Relaxed point defects in Cu2AlBS4 (I-4)

Each is one defect in a periodic cell, named by the atoms that it adds and removes. Nearby atoms may have rearranged, and its site needn't be the most stable one. Unless it was free, the lattice is the bulk crystal's, which may come from another functional.

Cu in place of one Al atom (Al5B6Cu13S24, charge -2), relaxed in r2SCAN:
48
Lattice="2.5609 -7.6826 -4.9253 2.5609 7.6826 -4.9253 7.6826 -2.5609 4.9253" pbc="T T T"
Cu 5.096 -2.527 -7.406
S 3.684 -1.123 -6.292
S 8.803 -1.117 -6.276
S 6.561 1.105 -6.298
S 3.7 3.985 -6.278
Cu 7.677 2.509 -4.951
Al 5.124 -5.09 -4.935
Cu 12.796 -2.569 -4.92
Cu 7.635 -2.548 -4.901
Cu 5.127 -0.015 -4.945
Al 10.227 -0.02 -4.923
Cu 2.601 2.555 -4.892
S 6.264 -6.542 -3.625
S 4.01 -3.676 -3.596
S 9.107 -3.687 -3.612
S 6.239 -1.421 -3.555
S 11.351 -1.437 -3.589
S 4.012 1.423 -3.573
S 9.118 1.417 -3.575
S 6.24 3.677 -3.597
S 4.022 6.551 -3.607
B 5.112 -7.622 -2.458
Cu 2.598 -5.152 -2.486
Cu 7.684 -5.114 -2.481
B 5.187 -2.544 -2.485
Cu 2.589 0.019 -2.471
B 5.06 2.546 -2.487
B 10.25 2.548 -2.46
Cu 7.659 5.113 -2.47
B 10.26 -2.617 -2.438
Cu 7.669 -0.035 -2.449
S 6.241 1.454 -1.35
S 3.975 3.713 -1.352
S 9.093 -6.574 -1.343
S 6.267 -3.702 -1.32
S 3.999 -1.461 -1.345
S 9.134 -1.451 -1.329
S 1.119 1.448 -1.334
S 9.107 3.665 -1.339
Cu 10.24 -5.096 -0.031
Al 2.573 -2.572 -0.009
Al 7.706 -2.57 -0.014
Cu 5.136 -0.016 -0.019
Al 7.657 2.553 0.003
S 6.563 -1.151 1.338
S 8.784 1.117 1.326
S 8.809 -3.994 1.354
B 7.677 -0.001 2.464

Cu in place of one Al atom (Al5B6Cu13S24, charge -1, atomic moments summing to 0.9 μB), loosely relaxed in r2SCAN:
48
Lattice="2.5609 -7.6826 -4.9253 2.5609 7.6826 -4.9253 7.6826 -2.5609 4.9253" pbc="T T T"
Cu 5.086 -2.525 -7.398
S 3.665 -1.12 -6.294
S 8.804 -1.114 -6.284
S 6.575 1.108 -6.299
S 3.698 3.976 -6.27
Al 5.123 -5.101 -4.934
Cu 7.632 -2.512 -4.9
Cu 5.117 -0.004 -4.941
Al 10.235 -0.015 -4.933
Cu 2.582 2.523 -4.885
Al 5.129 5.107 -4.926
S 6.265 -6.546 -3.627
S 4.009 -3.674 -3.595
S 9.096 -3.688 -3.622
S 11.355 -1.436 -3.591
S 4.007 1.407 -3.559
S 9.122 1.421 -3.581
S 6.245 3.67 -3.595
S 4.014 6.551 -3.603
S 6.234 -1.399 -3.547
B 5.117 -7.631 -2.475
Cu 2.605 -5.153 -2.477
Cu 7.684 -5.119 -2.484
B 10.252 -2.607 -2.466
B 5.158 -2.54 -2.476
Cu 2.577 0.021 -2.454
B 5.083 2.547 -2.48
B 10.252 2.547 -2.458
Cu 7.665 5.113 -2.473
Cu 7.685 -0.027 -2.446
S 9.099 -6.57 -1.352
S 3.979 3.705 -1.355
S 6.266 -3.691 -1.338
S 3.991 -1.457 -1.337
S 9.13 -1.457 -1.339
S 1.117 1.443 -1.333
S 6.249 1.446 -1.345
S 9.111 3.667 -1.344
Cu 5.133 -5.166 -0.037
Cu 10.24 -5.106 -0.03
Al 7.7 -2.577 -0.004
Cu 5.138 -0.016 -0.015
Al 7.668 2.557 -0.004
Cu 10.234 5.11 0.006
S 6.565 -1.147 1.338
S 8.794 1.123 1.336
S 8.813 -4.002 1.355
B 7.679 -0.004 2.466

Al in place of one S atom (Al7B6Cu12S23, charge +1), relaxed in r2SCAN:
48
Lattice="2.5609 -7.6826 -4.9253 2.5609 7.6826 -4.9253 7.6826 -2.5609 4.9253" pbc="T T T"
Cu 5.181 -2.572 -7.357
S 8.76 -1.162 -6.299
S 3.703 -1.125 -6.275
S 6.518 1.132 -6.3
S 3.639 4.055 -6.289
Al 5.106 -5.124 -4.913
Cu 7.68 -2.609 -4.925
Al 5.1 0.013 -4.923
Al 10.207 -0.021 -4.947
Cu 2.599 2.586 -4.89
S 6.221 -6.569 -3.571
S 3.988 -3.669 -3.597
S 9.115 -3.695 -3.562
S 6.273 -1.413 -3.637
S 11.351 -1.417 -3.589
S 9.032 1.42 -3.586
S 4.055 1.459 -3.563
S 3.981 6.534 -3.636
Al 6.403 3.612 -3.48
Cu 2.49 0.06 -2.565
B 5.079 -7.694 -2.515
Cu 2.513 -5.064 -2.472
B 10.254 -2.562 -2.452
B 5.11 -2.49 -2.539
Cu 7.636 -5.107 -2.423
Cu 7.666 -0.039 -2.412
B 5.196 2.406 -2.282
S 3.989 -1.324 -1.496
S 6.257 -3.565 -1.384
S 9.012 3.638 -1.378
S 9.085 -6.557 -1.331
S 9.161 -1.415 -1.332
S 1.109 1.431 -1.328
S 4.026 3.602 -1.305
S 6.239 1.266 -1.168
Cu 5.374 -5.209 -0.257
Al 2.638 -2.471 -0.155
Cu 10.23 -5.113 -0.012
Al 7.719 -2.513 -0.013
Cu 10.161 5.092 -0.041
Cu 5.034 -0.149 0.097
Al 7.646 2.495 0.072
S 8.758 -4 1.308
S 6.616 -1.109 1.357
S 8.848 1.14 1.399
B 7.641 -5.113 2.419
B 7.701 0.029 2.492
Cu 5.288 -2.397 2.636

Al in place of one S atom (Al7B6Cu12S23, charge +3), relaxed in r2SCAN:
48
Lattice="2.5609 -7.6826 -4.9253 2.5609 7.6826 -4.9253 7.6826 -2.5609 4.9253" pbc="T T T"
Cu 5.138 -2.534 -7.395
S 8.776 -1.163 -6.311
S 3.682 -1.124 -6.27
S 6.533 1.127 -6.3
S 3.665 4.018 -6.277
Al 10.24 -0.033 -4.956
Al 5.062 -5.109 -4.893
Cu 7.675 -2.598 -4.948
Al 5.123 -0.031 -4.944
Cu 2.588 2.585 -4.889
S 6.24 -6.536 -3.592
S 3.965 -3.66 -3.58
S 9.087 -3.668 -3.55
S 6.263 -1.437 -3.617
S 11.364 -1.426 -3.585
S 4 1.428 -3.569
S 9.063 1.395 -3.575
S 3.988 6.543 -3.617
Al 6.606 3.515 -3.42
B 5.114 -7.686 -2.519
Cu 2.529 -5.092 -2.487
B 5.103 -2.52 -2.518
Cu 7.681 -0.063 -2.453
Cu 2.475 0.002 -2.472
Cu 7.642 -5.095 -2.408
B 10.249 -2.549 -2.449
B 4.927 2.317 -2.227
S 6.248 -3.593 -1.363
S 4.004 -1.355 -1.422
S 9.026 3.642 -1.382
S 9.09 -6.544 -1.339
S 9.153 -1.413 -1.327
S 1.104 1.447 -1.345
S 6.273 1.389 -1.323
S 3.985 3.649 -1.339
Cu 5.398 -5.252 -0.245
Al 2.567 -2.474 -0.115
Cu 10.224 -5.108 -0.008
Al 7.723 -2.53 -0.014
Cu 5.1 -0.045 0.026
Cu 10.177 5.091 -0.041
Al 7.648 2.566 0.105
S 8.761 -4.013 1.326
S 6.607 -1.065 1.302
S 8.833 1.149 1.372
B 7.659 -5.127 2.426
B 7.692 0.053 2.48
Cu 5.332 -2.368 2.631

Al in place of one S atom (Al7B6Cu12S23, charge -1), relaxed in r2SCAN:
48
Lattice="2.5609 -7.6826 -4.9253 2.5609 7.6826 -4.9253 7.6826 -2.5609 4.9253" pbc="T T T"
Cu 5.214 -0.056 -9.692
Cu 5.188 -2.557 -7.356
B 7.736 -0.089 -7.373
S 3.679 -1.123 -6.26
S 6.519 1.015 -6.328
S 3.575 4.052 -6.328
S 8.869 -1.109 -6.192
Al 5.112 -5.135 -4.857
Cu 7.704 -2.599 -4.94
Al 5.081 0.026 -4.917
Cu 2.567 2.597 -4.905
Al 10.183 0.091 -4.837
S 3.995 -3.631 -3.596
S 6.287 -1.385 -3.641
S 11.341 -1.408 -3.56
S 3.971 1.413 -3.558
S 8.972 1.564 -3.61
S 4.171 6.373 -3.601
S 6.244 -6.571 -3.528
S 9.112 -3.691 -3.546
Al 6.479 3.656 -3.317
Cu 2.51 -5.047 -2.458
B 5.15 -2.449 -2.516
Cu 2.47 0.038 -2.537
Cu 7.661 -5.101 -2.421
B 10.233 -2.545 -2.428
Cu 7.695 0.035 -2.448
B 10.124 2.61 -2.447
B 5.108 2.437 -2.335
S 4.008 -1.305 -1.461
S 6.204 -3.612 -1.374
S 9.094 -6.537 -1.284
S 9.091 -1.431 -1.312
S 1.12 1.438 -1.263
S 3.99 3.601 -1.268
S 6.239 1.329 -1.194
S 9.122 3.726 -1.21
Cu 4.25 -4.598 -0.655
Al 2.749 -2.713 -0.243
Cu 10.191 -5.068 0.036
Al 7.61 -2.521 0.032
Cu 5.089 -0.106 0.116
Al 7.676 2.543 0.054
S 8.716 -3.96 1.35
S 6.608 -1.088 1.443
S 8.837 1.161 1.421
B 7.71 0.035 2.537
Cu 5.223 -2.455 2.555

Al in place of one S atom (Al7B6Cu12S23, charge -3), loosely relaxed in r2SCAN:
48
Lattice="2.5609 -7.6826 -4.9253 2.5609 7.6826 -4.9253 7.6826 -2.5609 4.9253" pbc="T T T"
Cu 5.041 -2.442 -7.296
S 6.71 0.959 -6.471
S 8.888 -1.258 -6.395
Cu 5.632 2.989 -6.275
S 3.54 4.15 -6.284
S 3.721 -0.95 -6.165
S 6.416 -3.963 -6.145
Cu 2.615 -2.501 -4.943
Cu 7.69 -2.51 -4.921
Al 10.228 -0.114 -4.948
Al 5.023 -5.08 -4.816
Al 5.551 0.76 -4.559
Al 6.254 3.213 -3.754
S 6.245 -6.613 -3.666
S 6.209 -1.31 -3.667
S 4.029 6.432 -3.69
S 11.344 -1.456 -3.552
S 9.126 1.336 -3.637
S 9.071 -3.685 -3.539
S 3.933 -3.646 -3.454
S 3.705 1.398 -3.413
B 5.173 -7.852 -2.617
Cu 7.595 -5.172 -2.453
B 5.106 -2.414 -2.521
B 10.105 2.572 -2.501
B 10.247 -2.56 -2.413
Cu 2.325 -0.061 -2.44
Cu 7.563 0.08 -2.45
B 4.858 2.531 -2.358
S 6.278 -3.545 -1.426
S 3.985 -1.314 -1.426
S 8.949 3.725 -1.415
S 9.071 -6.542 -1.304
S 9.08 -1.374 -1.336
S 6.142 1.449 -1.219
S 1.037 1.472 -1.243
Cu 5.423 -5.291 -0.317
Al 2.727 -2.629 -0.065
Al 7.667 -2.496 -0.004
Cu 5.171 -0.101 0.042
Cu 10.229 0.088 0
Al 7.615 2.591 0.016
Cu 10.148 5.016 0.032
S 8.692 -4.009 1.296
S 6.589 -1.129 1.401
S 8.771 1.202 1.391
Cu 4.986 -2.705 2.089
B 7.661 0.047 2.503

Al in place of one S atom (Al7B6Cu12S23, charge +2, atomic moments summing to 0.7 μB), relaxed in r2SCAN:
48
Lattice="2.5609 -7.6826 -4.9253 2.5609 7.6826 -4.9253 7.6826 -2.5609 4.9253" pbc="T T T"
Cu 5.16 -2.556 -7.374
S 8.766 -1.161 -6.308
S 3.695 -1.126 -6.273
S 6.528 1.132 -6.298
S 3.652 4.037 -6.283
Al 10.223 -0.026 -4.951
Al 5.09 -5.115 -4.908
Cu 7.682 -2.603 -4.935
Al 5.115 -0.01 -4.934
Cu 2.601 2.58 -4.886
S 6.231 -6.55 -3.58
S 3.98 -3.666 -3.59
S 9.105 -3.684 -3.557
S 6.272 -1.424 -3.626
S 11.357 -1.421 -3.587
S 4.034 1.44 -3.562
S 9.044 1.409 -3.58
S 3.981 6.541 -3.625
Al 6.463 3.577 -3.462
B 5.097 -7.687 -2.518
Cu 2.523 -5.08 -2.479
B 10.253 -2.557 -2.45
B 5.109 -2.506 -2.531
Cu 2.489 0.033 -2.517
Cu 7.641 -5.099 -2.416
Cu 7.675 -0.05 -2.427
B 5.082 2.373 -2.271
S 3.996 -1.341 -1.461
S 6.25 -3.579 -1.372
S 9.018 3.642 -1.383
S 9.088 -6.551 -1.336
S 9.159 -1.416 -1.328
S 1.106 1.437 -1.336
S 4.013 3.625 -1.322
S 6.256 1.315 -1.231
Cu 5.377 -5.22 -0.239
Al 2.592 -2.463 -0.139
Cu 10.228 -5.11 -0.009
Al 7.721 -2.523 -0.014
Cu 10.167 5.091 -0.04
Cu 5.065 -0.098 0.063
Al 7.649 2.527 0.087
S 8.757 -4.007 1.32
S 6.609 -1.09 1.329
S 8.842 1.141 1.385
B 7.646 -5.122 2.423
B 7.696 0.038 2.486
Cu 5.302 -2.389 2.627

Al in place of one S atom (Al7B6Cu12S23, charge -2, atomic moments summing to 0.5 μB), loosely relaxed in r2SCAN:
48
Lattice="2.5609 -7.6826 -4.9253 2.5609 7.6826 -4.9253 7.6826 -2.5609 4.9253" pbc="T T T"
Cu 5.152 -2.566 -7.368
B 7.61 -0.092 -7.421
S 8.797 -1.162 -6.298
S 3.663 -1.131 -6.254
S 6.563 1.01 -6.292
S 3.586 4.254 -6.223
Cu 5.674 3.152 -6.12
Cu 2.638 2.648 -4.972
Cu 2.555 -2.581 -4.878
Cu 7.687 -2.597 -4.948
Cu 12.669 -2.592 -4.935
Al 10.196 -0.058 -4.91
Al 5.072 0.052 -4.926
Al 5.05 -5.1 -4.842
S 6.259 -1.388 -3.653
Al 6.33 3.405 -3.684
S 6.175 -6.589 -3.564
S 9.086 -3.724 -3.56
S 9.086 1.402 -3.607
S 3.952 6.535 -3.642
S 3.958 -3.673 -3.467
S 11.329 -1.429 -3.538
S 3.903 1.389 -3.549
B 10.22 -2.559 -2.474
B 5.124 -2.458 -2.517
Cu 2.406 0.013 -2.54
B 10.118 2.626 -2.473
Cu 7.609 -5.181 -2.431
Cu 7.645 0.029 -2.434
B 5.066 2.437 -2.354
S 4 -1.287 -1.484
S 8.914 3.776 -1.452
S 6.298 -3.56 -1.416
S 9.078 -6.568 -1.305
S 9.128 -1.4 -1.336
S 1.081 1.458 -1.289
S 3.943 3.608 -1.277
S 6.193 1.341 -1.203
Cu 5.341 -5.22 -0.245
Al 7.673 -2.486 -0.008
Al 7.663 2.568 -0.015
Al 2.82 -2.434 0.061
Cu 5.044 -0.106 0.118
S 8.707 -3.98 1.294
S 6.617 -1.088 1.377
S 8.814 1.169 1.361
Cu 4.857 -2.378 2.028
B 7.692 0.045 2.491

Al in place of one Cu atom (Al7B6Cu11S24, charge +2), relaxed in r2SCAN:
48
Lattice="2.5609 -7.6826 -4.9253 2.5609 7.6826 -4.9253 7.6826 -2.5609 4.9253" pbc="T T T"
Cu 5.089 -2.59 -7.403
S 3.698 -1.133 -6.28
S 8.772 -1.119 -6.274
S 6.536 1.136 -6.269
S 3.684 3.97 -6.287
Al 5.181 -5.079 -4.869
Cu 2.57 -2.561 -4.93
Cu 7.651 -2.568 -4.925
Al 5.117 -0.005 -4.914
S 6.257 -6.563 -3.577
S 4.005 -3.674 -3.59
S 9.105 -3.686 -3.592
S 6.246 -1.425 -3.582
S 11.351 -1.407 -3.62
S 3.992 1.43 -3.584
S 9.118 1.445 -3.576
S 6.248 3.69 -3.567
S 3.998 6.524 -3.609
Cu 2.581 -5.106 -2.489
Cu 7.671 -5.107 -2.468
B 5.136 -2.55 -2.462
Cu 2.59 -0.021 -2.472
Cu 7.684 -0.005 -2.475
B 5.115 2.554 -2.463
B 5.127 -7.624 -2.436
B 10.22 -2.616 -2.437
S 9.12 -6.545 -1.361
S 9.131 -1.445 -1.366
S 6.249 1.431 -1.354
S 3.982 3.685 -1.364
S 6.248 -3.681 -1.345
S 4.008 -1.436 -1.34
S 1.152 1.436 -1.326
S 9.093 3.665 -1.327
Al 7.631 -7.612 -0.068
Al 2.609 -2.628 -0.064
Cu 5.117 -5.112 -0.003
Al 7.691 -2.566 -0.027
Cu 5.134 -0.005 0.002
Cu 10.242 -0.026 -0.006
Al 7.615 2.507 0.053
S 8.821 -3.984 1.334
S 6.554 -1.153 1.336
S 8.798 1.088 1.339
B 7.744 -5.14 2.423
B 7.626 0.005 2.433
Cu 5.093 -2.537 2.455
Al 7.679 -2.564 4.919

Al in place of one Cu atom (Al7B6Cu11S24, charge +1, atomic moments summing to 0.4 μB), loosely relaxed in r2SCAN:
48
Lattice="2.5609 -7.6826 -4.9253 2.5609 7.6826 -4.9253 7.6826 -2.5609 4.9253" pbc="T T T"
Cu 5.127 -2.527 -7.446
S 8.683 -1.125 -6.336
S 3.711 3.953 -6.266
S 3.7 -1.162 -6.234
S 6.541 1.137 -6.25
Al 5.175 -5.078 -4.895
Cu 2.563 -2.596 -4.915
Cu 7.65 -2.57 -4.914
Al 5.127 -0.009 -4.904
Cu 7.692 2.549 -4.875
Al 5.117 5.112 -4.937
S 9.197 1.333 -3.664
S 3.872 6.656 -3.727
S 6.241 -6.55 -3.589
S 4.007 -3.691 -3.574
S 9.132 -3.67 -3.587
S 6.244 -1.435 -3.559
S 4.004 1.437 -3.586
S 6.258 3.734 -3.552
S 11.368 -1.401 -3.418
B 5.049 -7.623 -2.492
Cu 7.68 -5.105 -2.487
Cu 2.594 -0.032 -2.484
Cu 7.714 -0.004 -2.495
B 5.13 2.578 -2.474
Cu 2.625 -5.088 -2.404
B 5.131 -2.563 -2.44
B 10.241 -2.603 -2.365
S 9.129 -6.553 -1.375
S 6.244 1.431 -1.369
S 1.173 1.456 -1.368
S 9.109 3.553 -1.385
S 3.977 3.703 -1.378
S 6.242 -3.702 -1.33
S 9.103 -1.466 -1.311
S 3.995 -1.446 -1.328
Al 9.927 -10.056 -0.207
Al 7.745 -7.854 -0.156
Al 7.669 -2.591 0.01
Cu 5.131 -0.002 0
Cu 10.241 -0.024 0.001
Al 7.617 2.518 0.027
S 8.816 -4.02 1.345
S 6.58 -1.121 1.336
S 8.821 1.133 1.322
B 7.754 -5.248 2.39
B 7.681 0.041 2.422
Cu 5.235 -2.435 2.644

B in place of one S atom (Al6B7Cu12S23, charge +1), relaxed in r2SCAN:
48
Lattice="2.5609 -7.6826 -4.9253 2.5609 7.6826 -4.9253 7.6826 -2.5609 4.9253" pbc="T T T"
Cu 5.13 -2.559 -7.375
Cu 5.142 2.577 -7.31
S 8.847 -1.23 -6.369
S 3.708 -1.105 -6.272
S 6.533 -4.003 -6.217
S 6.626 1.14 -6.205
S 3.669 4.025 -6.245
Al 10.222 -0.024 -4.967
Al 5.104 -5.132 -4.907
Cu 2.579 -2.569 -4.942
Cu 7.694 -2.544 -4.916
Al 5.126 0.034 -4.925
Cu 2.568 2.556 -4.91
S 6.245 -6.57 -3.585
S 3.999 -3.685 -3.576
S 9.138 -3.678 -3.587
S 6.263 -1.406 -3.606
S 11.389 -1.406 -3.584
S 4.013 1.457 -3.575
S 9.053 1.488 -3.644
S 4.046 6.483 -3.606
B 6.167 3.508 -3.318
B 5.147 -7.711 -2.48
Cu 7.69 -5.126 -2.485
B 5.145 -2.53 -2.501
B 10.268 -2.549 -2.467
Cu 2.548 0.01 -2.486
Cu 7.706 0.014 -2.464
B 5.118 2.588 -2.397
S 6.27 -3.664 -1.372
S 4.011 -1.418 -1.394
S 9.137 -1.415 -1.366
S 9.06 3.696 -1.407
S 9.108 -6.568 -1.347
S 1.122 1.418 -1.333
S 6.251 1.403 -1.303
Al 2.723 -2.645 -0.011
Al 7.723 -2.548 -0.032
Cu 5.126 -0.053 0.018
Al 7.675 2.54 0.018
Cu 10.236 5.058 0
Cu 4.946 -4.655 0.216
S 8.811 -3.997 1.318
S 6.58 -1.158 1.336
S 8.809 1.121 1.36
Cu 4.996 -2.787 2.121
B 7.675 -5.105 2.425
B 7.682 -0.01 2.477

B in place of one S atom (Al6B7Cu12S23, charge -1), loosely relaxed in r2SCAN:
48
Lattice="2.5609 -7.6826 -4.9253 2.5609 7.6826 -4.9253 7.6826 -2.5609 4.9253" pbc="T T T"
Cu 5.152 -2.549 -7.374
Cu 5.148 2.554 -7.326
S 8.859 -1.211 -6.366
S 3.715 -1.1 -6.266
S 3.676 4.006 -6.286
S 6.639 1.195 -6.153
Al 10.231 -0.035 -4.954
Al 5.134 -5.12 -4.919
Cu 2.58 -2.565 -4.938
Cu 7.693 -2.535 -4.916
Al 5.132 0.051 -4.916
Cu 2.569 2.557 -4.932
Al 5.158 4.994 -4.828
S 6.256 -6.558 -3.579
S 4.003 -3.697 -3.58
S 9.153 -3.691 -3.603
S 6.242 -1.41 -3.589
S 11.384 -1.418 -3.58
S 4.003 1.429 -3.575
S 9.111 1.439 -3.641
S 4.005 6.595 -3.57
B 6.009 3.632 -3.514
B 5.136 -7.675 -2.453
Cu 7.706 -5.12 -2.488
B 10.263 -2.555 -2.467
B 5.119 -2.537 -2.459
Cu 2.567 -0.022 -2.485
Cu 7.685 0.038 -2.472
B 10.246 2.533 -2.478
B 5.164 2.62 -2.483
S 6.281 -3.673 -1.381
S 9.12 -1.434 -1.362
S 9.114 3.656 -1.359
S 9.122 -6.577 -1.346
S 3.959 -1.469 -1.342
S 1.142 1.428 -1.339
S 6.228 1.406 -1.3
S 3.993 3.68 -1.312
Al 7.696 -2.56 -0.017
Cu 5.114 -0.07 0.012
Al 7.69 2.525 -0.025
Cu 10.234 5.105 -0.01
Cu 5.043 -4.654 0.309
S 8.806 -4.002 1.319
S 6.583 -1.161 1.35
S 8.821 1.132 1.354
Cu 5.001 -2.855 2.053
B 7.702 -0.011 2.463

B in place of one S atom (Al6B7Cu12S23, charge -3), loosely relaxed in r2SCAN:
48
Lattice="2.5609 -7.6826 -4.9253 2.5609 7.6826 -4.9253 7.6826 -2.5609 4.9253" pbc="T T T"
Cu 5.201 -2.561 -7.373
B 7.65 -0.025 -7.383
Cu 5.11 2.572 -7.309
S 3.725 -1.095 -6.275
S 8.827 -1.126 -6.287
S 3.708 4.053 -6.253
S 6.616 1.166 -6.243
Al 5.123 -5.097 -4.917
Cu 7.683 -2.553 -4.942
Cu 12.786 -2.582 -4.899
Al 10.184 0.009 -4.923
Al 5.141 0.103 -4.928
Cu 2.599 2.573 -4.941
Al 5.365 4.903 -4.714
S 6.222 -6.567 -3.592
S 3.977 -3.68 -3.583
S 9.15 -3.698 -3.607
S 6.239 -1.394 -3.609
S 11.35 -1.412 -3.581
S 3.977 1.402 -3.555
S 9.113 1.462 -3.62
S 4.028 6.55 -3.619
B 6.16 3.565 -3.508
B 5.274 2.608 -2.562
Cu 7.686 -5.14 -2.512
B 10.252 -2.56 -2.461
B 5.115 -2.518 -2.473
Cu 2.55 -0.027 -2.501
Cu 7.708 0.035 -2.464
B 10.239 2.536 -2.436
S 6.273 -3.676 -1.416
S 3.963 -1.465 -1.354
S 9.108 -6.564 -1.336
S 9.102 -1.455 -1.335
S 1.12 1.439 -1.318
S 6.247 1.372 -1.28
S 3.99 3.647 -1.299
S 9.109 3.675 -1.343
Cu 10.246 -5.094 -0.015
Al 7.624 -2.572 0.006
Cu 5.097 -0.071 0.027
Al 7.695 2.525 -0.041
Cu 5.016 -4.73 0.169
S 8.78 -3.985 1.33
S 6.561 -1.151 1.382
S 8.824 1.139 1.363
Cu 4.982 -2.782 2.016
B 7.696 -0.001 2.47

B in place of one Cu atom (Al6B7Cu11S24, charge +2), loosely relaxed in r2SCAN:
48
Lattice="2.5609 -7.6826 -4.9253 2.5609 7.6826 -4.9253 7.6826 -2.5609 4.9253" pbc="T T T"
Cu 5.11 -2.595 -7.436
S 3.727 -1.158 -6.288
S 8.7 -1.109 -6.302
S 6.504 1.184 -6.266
S 3.699 3.974 -6.299
Al 5.108 -5.128 -4.874
Cu 7.634 -2.588 -4.93
Al 5.116 0 -4.909
Cu 2.575 2.525 -4.933
S 11.512 -1.535 -3.779
S 3.808 6.653 -3.734
S 6.243 -6.555 -3.582
S 3.997 -3.669 -3.59
S 9.126 -3.703 -3.607
S 6.252 -1.421 -3.576
S 3.995 1.425 -3.554
S 9.145 1.48 -3.555
S 6.217 3.735 -3.553
B 5.059 -7.57 -2.466
Cu 2.538 -5.125 -2.549
Cu 7.675 -5.107 -2.468
B 10.294 -2.66 -2.495
B 5.137 -2.547 -2.459
Cu 7.711 -0.006 -2.481
Cu 2.575 0.006 -2.425
B 5.121 2.564 -2.444
Cu 7.656 5.134 -2.424
S 9.096 -6.572 -1.357
S 9.208 -1.449 -1.43
S 3.94 3.654 -1.352
S 6.26 -3.677 -1.349
S 4.011 -1.428 -1.326
S 6.301 1.462 -1.339
S 1.005 1.248 -1.192
S 9.218 3.834 -1.193
Al 7.615 -7.651 -0.069
Al 2.56 -2.568 -0.054
Al 7.734 -2.548 -0.064
Cu 5.116 -5.087 0.017
Cu 10.242 -5.131 -0.022
Cu 5.157 0.018 0.002
B 10.239 5.111 -0.008
Al 7.704 2.512 0.08
S 8.855 -3.955 1.331
S 6.537 -1.192 1.334
S 8.801 1.015 1.385
B 7.789 -5.077 2.454
B 7.576 -0.067 2.471

B in place of one Cu atom (Al6B7Cu11S24, charge +1, atomic moments summing to 0.5 μB), relaxed in r2SCAN:
48
Lattice="2.5609 -7.6826 -4.9253 2.5609 7.6826 -4.9253 7.6826 -2.5609 4.9253" pbc="T T T"
Cu 5.181 -2.587 -7.421
B 7.664 -0.037 -7.371
S 3.738 -1.159 -6.294
S 6.548 1.12 -6.253
S 3.739 3.997 -6.276
S 8.78 -1.139 -6.232
Al 5.086 -5.203 -4.861
Cu 2.586 -2.58 -4.949
Cu 7.631 -2.609 -4.927
Al 5.122 -0.002 -4.91
Cu 2.599 2.541 -4.938
Cu 7.699 2.55 -4.906
Al 5.146 5.131 -4.874
S 11.468 -1.482 -3.777
S 6.247 -6.592 -3.56
S 4.003 -3.696 -3.59
S 9.121 -3.709 -3.587
S 6.252 -1.432 -3.571
S 3.991 6.571 -3.597
S 3.992 1.412 -3.541
S 9.17 1.486 -3.533
S 6.252 3.68 -3.545
Cu 2.583 -5.158 -2.503
Cu 7.642 -5.118 -2.47
B 10.285 -2.662 -2.478
B 5.131 -2.556 -2.453
Cu 7.716 -0.005 -2.467
Cu 2.546 0.019 -2.404
B 5.132 2.547 -2.432
S 9.097 -6.538 -1.378
S 9.209 -1.451 -1.413
S 6.257 -3.679 -1.335
S 3.997 -1.45 -1.331
S 6.306 1.448 -1.327
S 3.94 3.602 -1.315
S 0.906 1.295 -1.244
S 9.152 3.827 -1.239
B 9.706 -9.881 -0.44
Al 7.728 -2.545 -0.056
Al 7.659 -7.634 -0.042
Cu 5.122 0.015 -0.02
Al 7.708 2.54 0.066
S 8.868 -3.957 1.323
S 6.55 -1.145 1.292
S 8.83 1.066 1.368
B 7.822 -5.094 2.449
B 7.61 -0.018 2.439
Cu 5.121 -2.512 2.49
